Relaxed surfaces of MgBeSn2As4 (I-4)

Miller indices refer to the conventional cell with roughly a = 5.9 Å, c = 11.8 Å. A slab's termination, or an adsorbate's site, needn't be the most stable one. Unless it was free, the lattice is the bulk crystal's, which may come from another functional.

A (100) slab (16 As, 4 Be, 4 Mg and 8 Sn atoms), relaxed in r2SCAN+rVV10:
32
Lattice="5.7868 0 0 0 11.7293 0 0 0 26.16" pbc="T T F"
As 3.76 0.968 7.513
As 2.342 10.885 7.843
Sn 5.468 6.312 8.326
Mg 5.773 11.646 8.694
Sn 3.297 8.558 8.89
Be 3.154 2.532 9.018
As 4.222 4.299 9.83
As 1.508 1.529 10.113
As 1.19 7.546 10.199
As 4.674 10.146 10.495
Mg 2.82 5.89 11.412
Sn 5.678 2.972 11.629
Sn 2.94 11.692 11.689
Be 0.127 8.799 11.778
As 4.471 7.42 12.848
As 1.572 4.34 13.085
As 1.321 10.205 13.075
As 4.209 1.555 13.312
Be 2.767 2.934 14.382
Sn 5.741 5.827 14.471
Sn 3.002 8.837 14.531
Mg 0.073 0.026 14.748
As 4.007 4.281 15.665
As 1.703 1.681 15.961
As 1.385 7.393 16.047
As 4.459 10.164 16.33
Be 5.527 8.397 17.142
Sn 5.383 2.693 17.27
Mg 2.907 5.781 17.466
Sn 3.213 0.447 17.834
As 0.551 5.021 18.317
As 4.921 6.832 18.647

A (101) slab (24 As, 6 Be, 6 Mg and 12 Sn atoms), relaxed in r2SCAN+rVV10 with the first 24 atoms held:
48
Lattice="7.1511 0 0 -2.4682 10.5839 0 0 0 30.4654" pbc="T T F"
Mg 4.81 1.036 11.629
Mg 0 6.328 11.629
As 3.399 3.063 12.35
As -1.41 8.355 12.35
Be 1.234 2.618 12.926
Be 3.576 7.91 12.926
As 0.132 4.542 13.475
As 2.473 9.834 13.475
Sn 4.81 4.2 14.224
Sn 0 9.492 14.224
As 1.298 1.187 14.705
As 3.64 6.479 14.705
Sn 6.044 0.49 15.521
Sn 1.234 5.782 15.521
As 4.917 2.716 16.364
As 0.107 8.008 16.364
Mg 2.468 2.072 16.818
Mg 4.81 7.364 16.818
As 1.058 4.099 17.539
As 3.399 9.391 17.539
Be 6.044 3.654 18.116
Be 1.234 8.946 18.116
As 2.6 0.286 18.665
As 4.942 5.578 18.665
As 1.164 6.786 7.476
As 2.161 4.618 8.027
As 5.019 8.892 8.13
Be -0.864 7.061 8.38
Sn 2.56 8.445 9.033
As 3.786 0.145 9.365
Sn 0.293 3.446 9.404
As 5.748 5.324 9.572
Sn -1 9.951 10.243
Sn 3.354 4.878 10.471
As 0.206 1.564 11.152
As 2.411 7.123 11.267
Sn 2.476 5.202 19.423
Sn -2.313 10.524 19.43
As 6.091 2.22 19.868
As 1.212 7.474 19.944
Sn 3.833 1.174 20.842
Sn -1.25 6.88 20.764
As 2.581 3.491 21.519
Mg 2.424 9.079 21.53
As 4.983 9.173 21.673
Mg -0.005 3.592 21.768
Be 4.252 4.542 22.314
As -1.193 5.504 23.009
